Relaxed structures from a DFT study of the asymmetric 43.2° grain boundary (5 -8 4)/(-10 -2 1) (Σ35) in fluorite NiSi2

They can include metastable forms and reference structures, such as a clean host or a free molecule. Learned potentials proposed many of the starting structures, and made any amorphous part.

A form of the boundary (120 Ni and 240 Si atoms), relaxed in r2SCAN:
360
Lattice="12.0437 0 0.0055 6.0218 12.3411 0.0118 -5.1875 -3.5361 32.2129" pbc="T T T"
Si 13.234 7.645 0.087
Si 7.232 7.648 0.197
Ni 11.443 9.133 0.258
Si 9.614 10.574 0.44
Si 15.655 10.585 0.411
Ni 13.857 12.06 0.477
Si 12.038 1.174 0.639
Si 6.022 1.169 0.674
Ni 10.238 2.654 0.745
Si 8.422 4.114 0.902
Si 2.414 4.136 0.955
Ni 12.626 5.598 1.003
Si 4.84 7.068 1.234
Si 10.829 7.084 1.177
Ni 15.044 8.505 1.244
Si 13.254 10.004 1.414
Si 7.203 9.997 1.482
Ni 17.454 11.477 1.597
Si 3.585 0.572 1.744
Si 9.637 0.595 1.679
Ni 1.805 2.061 1.796
Si 12.046 3.533 1.906
Si 5.995 3.511 1.965
Ni 4.228 5.013 2.143
Si 8.416 6.481 2.236
Si 14.449 6.472 2.211
Ni 6.639 7.971 2.467
Si 4.793 9.399 2.475
Si 10.806 9.442 2.485
Si 7.215 0.019 2.724
Ni 8.972 10.865 2.676
Si 1.187 0.024 2.779
Ni 5.401 1.456 2.887
Si 3.619 2.924 3.007
Si 9.597 2.964 2.968
Ni 7.773 4.414 3.09
Si 12.015 5.92 3.248
Si 6.013 5.934 3.377
Ni 10.217 7.414 3.393
Si 14.392 8.807 3.474
Ni 12.622 10.311 3.606
Si 8.386 8.863 3.731
Ni 9.012 0.925 3.845
Si 10.788 11.753 3.839
Si 16.875 11.731 3.902
Si 1.175 2.399 4.019
Si 7.182 2.375 4.091
Ni 11.412 3.859 4.07
Si 9.616 5.301 4.212
Si 3.629 5.334 4.363
Ni 13.832 6.772 4.415
Si 12.051 8.262 4.577
Ni 16.11 9.646 4.587
Si 6.023 8.402 4.781
Si 14.439 11.219 4.799
Ni 0.614 0.445 4.95
Si 10.817 1.806 5.016
Si 8.248 11.144 4.968
Si 4.78 1.702 5.184
Ni 2.976 3.231 5.159
Si 13.216 4.714 5.277
Si 7.203 4.696 5.363
Ni 5.408 6.279 5.601
Si 3.537 7.715 5.716
Si 9.603 7.68 5.654
Ni 5.851 10.65 5.917
Si 12.063 10.624 5.86
Ni 4.117 -0.402 6.004
Si 8.447 1.291 6.085
Ni 7.882 9.14 6.114
Si 2.426 1.161 6.18
Ni 6.526 2.661 6.275
Ni 9.05 5.573 6.339
Si 10.832 4.045 6.351
Si 4.774 4.165 6.397
Si 13.309 7.058 6.734
Ni 11.479 8.47 6.742
Si 7.29 7.002 6.839
Si 15.863 10.095 6.883
Ni 13.954 11.507 6.945
Si 9.787 9.932 7.136
Si -0.101 0.236 7.231
Ni 10.396 1.902 7.237
Si 2.508 3.621 7.379
Ni 12.734 4.936 7.471
Si 10.869 6.351 7.467
Si 4.82 6.731 7.81
Si 6.655 0.97 7.902
Ni 15.001 8.075 7.949
Si 13.161 9.571 7.889
Si 6.679 10.263 7.892
Si 4.733 -0.363 8.258
Si 8.313 4.77 8.279
Si 12.192 2.847 8.427
Si 9.016 0.502 8.472
Si 1.971 1.163 8.53
Si 6.36 3.346 8.547
Ni 7.529 8.376 8.743
Si 9.533 2.931 9.059
Si 3.882 2.96 9.123
Ni 11.172 9.654 9.073
Ni 14.94 10.577 9.096
Si 13.98 6.376 9.441
Ni 0.509 -0.423 9.471
Si 11.458 5.399 9.514
Si 4.932 5.152 9.554
Ni 3.826 0.876 9.939
Si 8.253 6.458 9.874
Ni 7.625 1.859 10
Si 5.865 7.55 10.017
Si 11.885 7.708 10.116
Si 3.459 8.635 10.185
Si 9.397 8.722 10.152
Si 7.067 9.92 10.411
Si 13.079 9.968 10.438
Ni 11.294 3.302 10.473
Ni 3.003 4.547 10.644
Si 4.648 11.101 10.553
Si 10.593 11.161 10.709
Si 8.26 -0.174 10.881
Si 2.14 -0.092 11.036
Si -0.178 1.135 11.133
Ni 6.48 5.626 11.133
Si 5.786 1.143 11.21
Ni 10.122 6.732 11.259
Si 9.436 2.342 11.49
Ni 13.707 7.982 11.522
Si 3.385 2.412 11.555
Si 7.055 3.45 11.698
Si 1.12 3.579 11.728
Ni 5.27 9.082 11.669
Ni 8.841 10.192 11.94
Si 10.674 4.678 12.145
Ni 6.411 -0.936 12.16
Si 4.666 4.746 12.171
Si 2.274 5.905 12.322
Ni 10.022 0.233 12.356
Si 8.323 5.836 12.392
Si 11.918 7.065 12.646
Ni 1.606 1.453 12.716
Si 5.845 7.077 12.709
Si 3.462 8.233 12.872
Si 9.476 8.206 12.882
Ni 5.219 2.635 12.989
Si 7.052 9.356 13.117
Si 13.063 9.418 13.155
Ni 8.847 3.753 13.273
Si 10.654 10.53 13.34
Si 4.634 10.567 13.312
Ni 12.516 5.007 13.547
Si 2.218 -0.61 13.58
Si 8.234 -0.615 13.572
Si -0.214 0.564 13.791
Si 5.829 0.569 13.812
Ni 4.033 6.211 13.882
Si 9.45 1.693 14.094
Si 3.413 1.754 14.142
Ni 7.687 7.342 14.1
Ni 11.271 8.519 14.347
Si 1.028 2.93 14.374
Si 7.03 2.925 14.388
Ni 14.892 9.712 14.564
Si 4.637 4.117 14.68
Si 10.678 4.099 14.663
Ni 0.416 -1.474 14.775
Si 8.261 5.258 14.943
Ni 4.032 -0.324 15.015
Si 2.233 5.326 14.984
Si 11.892 6.469 15.239
Ni 7.624 0.845 15.278
Si 5.86 6.486 15.262
Ni 11.26 2.018 15.521
Si 3.438 7.678 15.525
Si 9.473 7.654 15.515
Ni 2.821 3.251 15.846
Si 7.065 8.843 15.755
Si 13.085 8.838 15.751
Si 4.648 10.001 15.976
Si 10.664 10.004 16.006
Ni 6.446 4.414 16.109
Si 2.228 -1.175 16.212
Si 8.245 -1.172 16.242
Ni 10.072 5.578 16.372
Si -0.193 -0.009 16.467
Si 5.828 -0.014 16.463
Si 3.42 1.175 16.703
Si 9.455 1.15 16.692
Ni 1.633 6.811 16.697
Ni 5.269 7.984 16.939
Si 7.033 2.343 16.956
Si 1.001 2.359 16.979
Si 10.66 3.502 17.234
Ni 8.86 9.152 17.203
Si 4.632 3.57 17.274
Ni 12.477 10.303 17.443
Si 8.256 4.712 17.538
Si 2.215 4.729 17.555
Ni -1.999 -0.883 17.654
Si 5.863 5.903 17.83
Si 11.864 5.899 17.844
Ni 1.622 0.31 17.87
Ni 5.205 1.487 18.118
Si 3.442 7.136 18.124
Si 9.48 7.074 18.076
Ni 8.86 2.618 18.336
Si 7.063 8.26 18.406
Si 13.107 8.265 18.427
Si 4.659 9.444 18.646
Si 10.675 9.439 18.638
Ni 0.377 3.822 18.671
Si 2.239 -1.701 18.878
Si 8.258 -1.738 18.906
Ni 4.046 5.076 18.945
Si -0.17 -0.589 19.062
Si 5.841 -0.528 19.101
Ni 7.674 6.193 19.229
Si 3.417 0.623 19.336
Si 9.43 0.595 19.345
Si 7.048 1.752 19.509
Ni 11.287 7.375 19.502
Si 0.975 1.764 19.572
Si 4.57 2.992 19.826
Si 10.619 2.924 19.896
Ni 2.871 8.596 19.862
Si 8.227 4.082 20.047
Si 2.219 4.15 20.073
Ni 6.482 9.764 20.058
Ni 4.052 -1.363 20.278
Ni 7.622 -0.254 20.549
Si 11.773 5.25 20.49
Si 5.838 5.379 20.52
Ni -0.814 0.846 20.696
Si 9.507 6.417 20.662
Si 3.457 6.487 20.728
Ni 2.771 2.096 20.959
Si 7.107 7.686 21.008
Ni 6.413 3.203 21.085
Si 13.071 7.694 21.085
Si 10.752 8.921 21.182
Si 4.633 9.002 21.337
Si 2.299 -2.332 21.509
Ni 9.889 4.281 21.574
Si 8.245 -2.272 21.665
Ni 1.599 5.527 21.745
Si -0.187 -1.139 21.779
Si 5.825 -1.091 21.807
Si 9.434 0.194 22.033
Si 3.496 0.106 22.066
Si 1.008 1.121 22.102
Si 7.028 1.279 22.201
Ni 5.268 6.97 22.218
Si 4.64 2.371 22.344
Ni 9.066 7.953 22.279
Si 1.434 3.429 22.704
Si 7.96 3.677 22.664
Ni 12.384 9.252 22.747
Si -1.087 2.452 22.777
Ni -2.047 -1.749 23.121
Ni 1.721 -0.826 23.145
Si 9.011 5.869 23.095
Si 3.36 5.898 23.159
Ni 5.364 0.453 23.475
Si 6.533 5.483 23.671
Si 10.921 7.666 23.688
Si 3.877 8.327 23.746
Si 0.701 5.982 23.79
Si 4.58 4.058 23.939
Si 8.159 9.191 23.96
Si 6.213 -1.434 24.326
Si -0.268 -0.743 24.329
Ni -2.108 0.754 24.269
Si 6.238 7.859 24.315
Si 8.073 2.098 24.408
Ni 0.159 3.893 24.747
Si 2.023 2.478 24.75
Si 10.385 5.208 24.839
Ni 2.497 6.926 24.981
Si 12.994 8.593 24.987
Si 3.105 -1.103 25.082
Ni -1.061 -2.679 25.273
Si -2.97 -1.267 25.335
Si 5.603 1.827 25.379
Ni 1.413 0.359 25.476
Si -0.416 1.77 25.484
Si 8.119 4.663 25.821
Ni 3.843 3.255 25.879
Si 2.061 4.784 25.866
Ni 6.367 6.168 25.943
Si 10.467 7.667 26.038
Ni 5.011 -0.311 26.104
Si 4.446 7.537 26.133
Ni 8.776 9.23 26.214
Ni 7.041 -1.821 26.301
Si 0.83 -1.796 26.358
Si 9.356 1.113 26.502
Si 3.29 1.148 26.564
Ni 7.485 2.55 26.617
Si -0.323 4.115 26.941
Si 5.69 4.132 26.855
Si 8.112 7.127 27.034
Ni 9.917 5.598 27.058
Si 4.645 -2.316 27.25
Si 2.076 7.022 27.202
Ni 12.279 8.384 27.268
Si -1.547 -2.39 27.419
Si 6.87 0.426 27.437
Ni -3.217 -0.817 27.631
Si 0.842 0.567 27.641
Ni -0.939 2.057 27.803
Si 9.264 3.495 27.855
Si 3.277 3.527 28.006
Ni 1.481 4.97 28.148
Si 5.711 6.454 28.127
Si 11.718 6.43 28.199
Si -3.982 -2.902 28.316
Si 2.105 -2.924 28.379
Ni 3.881 7.904 28.373
Si 4.507 -0.034 28.487
Ni 0.27 -1.482 28.612
Si -1.499 0.022 28.744
Ni 2.676 1.415 28.825
Si 6.88 2.895 28.841
Si 0.877 2.908 28.97
Ni 5.12 4.415 29.128
Si 3.295 5.865 29.25
Si 9.274 5.904 29.211
Ni 7.491 7.372 29.331
Si 11.705 8.804 29.439
Ni 3.921 -2.036 29.542
Si 5.678 8.81 29.494
Si 2.087 -0.614 29.733
Si 8.099 -0.57 29.743
Ni 6.254 0.857 29.751
Si 4.477 2.348 29.982
Si -1.556 2.357 30.007
Ni 8.664 3.816 30.075
Si 0.847 5.296 30.312
Si 6.898 5.318 30.253
Ni 11.088 6.768 30.422
Si 3.256 8.234 30.539
Si 9.308 8.256 30.473
Ni -4.562 -2.648 30.621
Si 5.69 -1.169 30.736
Si -0.361 -1.175 30.804
Ni -2.151 0.324 30.974
Si 2.064 1.744 31.041
Si 8.053 1.76 30.984
Ni 0.267 3.231 31.215
Si 4.471 4.715 31.316
Si 10.479 4.693 31.263
Ni 2.654 6.175 31.473
Si 6.871 7.66 31.544
Si 0.855 7.655 31.579
Ni -0.964 -3.232 31.741
Si -2.762 -1.756 31.807
Si 3.278 -1.745 31.778
Ni 1.449 -0.304 31.96
Si 5.661 1.181 32.02
Si -0.341 1.184 32.131
Ni 3.845 2.634 32.213

A form of the boundary (120 Ni and 240 Si atoms), relaxed in r2SCAN:
360
Lattice="12.0437 0 -0.0097 6.0218 12.3411 0.0014 -5.1341 -3.5313 32.2569" pbc="T T T"
Ni 9.033 6.171 0
Si 13.233 7.64 0.087
Si 7.233 7.648 0.199
Ni 11.442 9.13 0.259
Si 9.615 10.575 0.444
Si 15.66 10.584 0.413
Ni 13.858 12.058 0.475
Si 12.036 1.173 0.638
Si 6.024 1.171 0.67
Ni 10.237 2.653 0.739
Si 8.424 4.116 0.901
Si 2.412 4.138 0.955
Ni 12.624 5.594 1.007
Si 4.84 7.071 1.232
Si 10.828 7.08 1.178
Ni 15.041 8.504 1.243
Si 13.255 10 1.412
Si 7.207 9.997 1.488
Ni 17.46 11.475 1.601
Si 3.58 0.574 1.741
Si 9.643 0.593 1.676
Ni 1.799 2.06 1.796
Si 12.04 3.529 1.911
Si 5.997 3.517 1.961
Ni 4.23 5.018 2.145
Si 8.416 6.481 2.235
Si 14.447 6.471 2.215
Ni 6.641 7.968 2.47
Si 4.797 9.395 2.472
Si 10.805 9.435 2.484
Si 7.22 0.015 2.719
Ni 8.976 10.868 2.687
Si 1.187 0.023 2.792
Ni 5.404 1.457 2.885
Si 3.608 2.934 2.993
Si 9.602 2.961 2.966
Ni 7.776 4.417 3.089
Si 12.013 5.911 3.253
Si 6.012 5.937 3.385
Ni 10.214 7.407 3.395
Si 14.396 8.801 3.475
Ni 12.623 10.307 3.607
Si 8.386 8.863 3.732
Ni 9.02 0.918 3.841
Si 10.797 11.75 3.815
Si 16.887 11.725 3.91
Si 1.169 2.39 4.027
Si 7.199 2.382 4.063
Ni 11.407 3.849 4.081
Si 9.614 5.298 4.221
Si 3.632 5.338 4.372
Ni 13.83 6.767 4.423
Si 12.047 8.247 4.575
Ni 16.118 9.636 4.584
Si 6.025 8.402 4.79
Si 14.458 11.203 4.784
Ni 0.62 0.436 4.975
Si 10.816 1.795 5.043
Si 8.277 11.155 4.986
Si 4.761 1.737 5.128
Ni 2.972 3.231 5.158
Si 13.206 4.71 5.287
Si 7.194 4.711 5.36
Ni 5.408 6.29 5.615
Si 3.534 7.716 5.728
Si 9.595 7.673 5.653
Si 12.065 10.597 5.836
Ni 5.826 10.648 5.949
Ni 4.179 -0.343 5.993
Si 8.442 1.297 6.072
Ni 7.88 9.149 6.105
Si 2.42 1.173 6.19
Ni 6.502 2.674 6.228
Ni 9.037 5.572 6.349
Si 10.814 4.039 6.367
Si 4.762 4.185 6.407
Si 13.297 7.061 6.743
Ni 11.464 8.487 6.743
Si 7.283 7.009 6.856
Si 15.834 10.104 6.885
Ni 13.909 11.516 6.921
Si 9.758 9.946 7.133
Si 6.167 0.636 7.179
Si -0.18 0.214 7.26
Ni 10.339 1.901 7.267
Si 2.507 3.623 7.389
Ni 12.72 4.933 7.481
Si 10.857 6.356 7.477
Si 4.813 6.708 7.838
Si 13.159 9.559 7.902
Si 6.72 10.269 7.901
Ni 14.998 8.065 7.961
Si 8.251 4.739 8.276
Si 4.521 -0.469 8.367
Si 12.166 2.835 8.43
Si 8.801 0.57 8.494
Si 1.962 1.136 8.54
Si 6.395 3.096 8.552
Ni 7.553 8.375 8.755
Si 3.893 2.933 9.123
Si 9.504 2.935 9.098
Ni 11.168 9.636 9.099
Ni 14.904 10.61 9.096
Si 13.995 6.369 9.439
Ni 0.5 -0.429 9.481
Si 5.022 5.069 9.524
Si 11.422 5.394 9.528
Si 8.261 6.439 9.874
Ni 3.803 0.862 9.991
Si 5.875 7.546 10.013
Ni 7.678 1.904 10.145
Si 11.893 7.693 10.131
Si 3.448 8.657 10.187
Si 9.398 8.702 10.184
Si 7.068 9.913 10.421
Ni 11.3 3.298 10.485
Si 13.074 9.969 10.453
Si 4.627 11.112 10.543
Ni 3.029 4.541 10.637
Si 10.601 11.141 10.775
Si 8.252 -0.166 10.903
Si 2.115 -0.111 11.067
Si -0.183 1.13 11.146
Ni 6.487 5.632 11.146
Si 5.796 1.148 11.224
Ni 10.128 6.717 11.275
Si 9.467 2.351 11.55
Ni 13.708 7.983 11.534
Si 3.393 2.422 11.577
Si 1.133 3.58 11.732
Ni 5.26 9.084 11.663
Si 7.07 3.474 11.767
Ni 8.838 10.179 11.969
Ni 6.417 -0.944 12.188
Si 4.676 4.747 12.173
Si 10.681 4.671 12.164
Si 2.289 5.9 12.319
Ni 10.032 0.223 12.382
Si 8.327 5.832 12.41
Ni 1.603 1.451 12.73
Si 5.845 7.081 12.716
Si 11.923 7.063 12.662
Si 3.464 8.232 12.882
Si 9.481 8.194 12.901
Ni 5.217 2.64 13.013
Si 7.041 9.351 13.13
Si 13.069 9.41 13.176
Ni 8.868 3.768 13.323
Si 4.64 10.559 13.327
Si 10.654 10.521 13.369
Si 2.219 -0.612 13.6
Si 8.24 -0.617 13.594
Ni 12.529 5.005 13.554
Si -0.209 0.559 13.817
Si 5.835 0.573 13.829
Ni 4.04 6.209 13.891
Si 9.457 1.692 14.115
Ni 7.687 7.339 14.116
Si 3.413 1.751 14.156
Si 1.031 2.927 14.385
Si 7.037 2.928 14.408
Ni 11.275 8.513 14.369
Ni 14.899 9.706 14.583
Si 4.639 4.12 14.699
Si 10.697 4.108 14.693
Ni 0.421 -1.48 14.796
Ni 4.037 -0.324 15.031
Si 2.242 5.324 14.994
Si 8.271 5.267 14.977
Ni 7.63 0.848 15.298
Si 5.863 6.482 15.275
Si 11.901 6.465 15.253
Ni 11.266 2.02 15.542
Si 3.446 7.673 15.539
Si 9.476 7.65 15.533
Si 7.071 8.839 15.775
Si 13.092 8.835 15.77
Ni 2.819 3.244 15.855
Si 4.653 9.997 15.997
Si 10.671 10.004 16.025
Ni 6.453 4.413 16.127
Si 2.235 -1.178 16.229
Si 8.253 -1.171 16.258
Ni 10.087 5.582 16.399
Si -0.186 -0.009 16.484
Si 5.834 -0.013 16.48
Si 3.43 1.176 16.721
Si 9.46 1.153 16.715
Ni 1.64 6.806 16.712
Si 7.042 2.344 16.98
Si 1.004 2.362 17.001
Ni 5.275 7.978 16.957
Ni 8.869 9.15 17.223
Si 10.663 3.502 17.26
Si 4.635 3.56 17.278
Ni 12.484 10.306 17.459
Si 2.209 4.718 17.561
Si 8.266 4.706 17.555
Ni -1.993 -0.88 17.672
Si 5.868 5.898 17.847
Ni 1.63 0.313 17.886
Si 11.875 5.899 17.87
Ni 5.218 1.487 18.139
Si 3.448 7.134 18.139
Si 9.492 7.075 18.099
Ni 8.866 2.617 18.364
Si 7.071 8.253 18.425
Si 13.115 8.267 18.438
Ni 0.376 3.821 18.701
Si 4.665 9.443 18.66
Si 10.686 9.439 18.654
Si 2.251 -1.695 18.886
Si 8.265 -1.733 18.928
Ni 4.038 5.058 18.932
Si -0.164 -0.584 19.078
Si 5.864 -0.524 19.125
Ni 7.688 6.186 19.241
Si 3.425 0.633 19.353
Si 9.441 0.595 19.372
Si 7.061 1.745 19.539
Ni 11.302 7.375 19.524
Si 0.982 1.763 19.593
Si 4.578 2.994 19.845
Si 10.616 2.927 19.936
Ni 2.874 8.604 19.873
Si 8.23 4.079 20.082
Si 2.224 4.156 20.091
Ni 6.489 9.77 20.067
Ni 4.068 -1.352 20.286
Si 11.772 5.246 20.523
Si 5.836 5.352 20.487
Ni 7.646 -0.258 20.591
Ni -0.802 0.843 20.721
Si 9.513 6.405 20.677
Si 3.439 6.475 20.705
Ni 2.778 2.109 20.979
Si 7.11 7.678 21.031
Ni 6.418 3.194 21.109
Si 13.089 7.696 21.108
Si 10.791 8.937 21.187
Si 4.653 8.993 21.352
Si 2.305 -2.315 21.48
Ni 9.876 4.286 21.618
Si 8.278 -2.286 21.711
Si -0.169 -1.143 21.802
Si 5.838 -1.086 21.833
Ni 1.605 5.528 21.769
Si 3.508 0.124 22.07
Si 9.457 0.169 22.068
Si 1.012 1.133 22.123
Ni 5.227 6.922 22.109
Si 7.031 1.28 22.242
Ni 9.102 7.964 22.264
Si 4.644 2.387 22.38
Si 1.483 3.432 22.727
Si 7.884 3.758 22.73
Si -1.089 2.457 22.816
Ni 12.406 9.255 22.774
Si 9.012 5.893 23.131
Ni -1.999 -1.784 23.159
Ni 1.738 -0.81 23.155
Si 3.401 5.891 23.157
Ni 5.353 0.452 23.499
Si 6.511 5.73 23.703
Si 10.943 7.69 23.715
Si 0.739 5.991 23.825
Si 4.104 8.256 23.76
Si 8.385 9.295 23.888
Si 4.654 4.087 23.979
Ni -2.093 0.761 24.294
Si 6.186 -1.443 24.354
Si -0.253 -0.733 24.352
Si 8.093 2.118 24.417
Si 2.049 2.471 24.778
Ni 0.185 3.893 24.773
Si 10.399 5.203 24.865
Ni 2.567 6.925 24.987
Si 13.085 8.612 24.994
Si 3.147 -1.12 25.122
Si 6.738 8.19 25.075
Ni -1.004 -2.69 25.334
Si -2.929 -1.277 25.37
Si 5.623 1.817 25.398
Ni 1.441 0.339 25.511
Si -0.392 1.765 25.512
Si 8.143 4.641 25.848
Ni 3.868 3.254 25.906
Si 2.092 4.787 25.888
Ni 6.403 6.152 26.026
Ni 5.025 -0.322 26.15
Si 10.486 7.653 26.065
Si 4.464 7.529 26.182
Ni 7.079 -1.822 26.306
Ni 8.727 9.169 26.262
Si 0.841 -1.771 26.418
Si 9.371 1.11 26.527
Si 3.31 1.153 26.601
Ni 7.498 2.537 26.639
Si 5.712 4.115 26.894
Si -0.301 4.116 26.968
Ni 9.934 5.595 27.096
Si 8.145 7.089 27.127
Si 2.09 7.031 27.212
Si 4.628 -2.328 27.268
Ni 12.285 8.39 27.28
Si -1.552 -2.377 27.471
Si 6.88 0.424 27.465
Ni -3.213 -0.809 27.671
Si 0.859 0.58 27.679
Ni -0.924 2.059 27.831
Si 9.273 3.488 27.882
Si 3.291 3.529 28.033
Ni 1.499 4.977 28.173
Si 5.707 6.444 28.192
Si 11.736 6.436 28.228
Si -3.982 -2.899 28.344
Si 2.109 -2.924 28.44
Ni 3.885 7.908 28.414
Si 4.52 -0.037 28.523
Ni 0.283 -1.48 28.648
Si -1.49 0.026 28.779
Ni 2.692 1.419 28.86
Si 6.894 2.889 28.87
Si 0.893 2.915 29.002
Ni 5.129 4.409 29.165
Si 3.303 5.865 29.288
Si 9.297 5.892 29.261
Ni 7.502 7.369 29.37
Si 5.685 8.811 29.536
Si 11.719 8.803 29.462
Ni 3.93 -2.042 29.568
Si 2.1 -0.609 29.77
Si 8.109 -0.569 29.783
Ni 6.265 0.858 29.785
Si 4.489 2.346 30.019
Si -1.541 2.355 30.04
Ni 8.675 3.808 30.109
Si 0.865 5.297 30.344
Si 6.909 5.309 30.293
Ni 11.107 6.766 30.458
Si 9.325 8.252 30.513
Ni 7.489 -2.649 30.644
Si 3.262 8.233 30.578
Si -0.35 -1.174 30.843
Si 5.699 -1.171 30.766
Ni -2.136 0.323 31.012
Si 8.065 1.756 31.022
Si 2.077 1.746 31.077
Ni 0.281 3.232 31.247
Si 10.493 4.688 31.3
Si 4.481 4.711 31.354
Ni 2.669 6.174 31.516
Si 0.87 7.654 31.616
Si 6.881 7.656 31.585
Ni -0.953 -3.232 31.78
Si -2.755 -1.758 31.842
Si 3.29 -1.749 31.81
Ni 1.463 -0.304 31.995
Si 5.673 1.178 32.056
Si -0.328 1.187 32.168
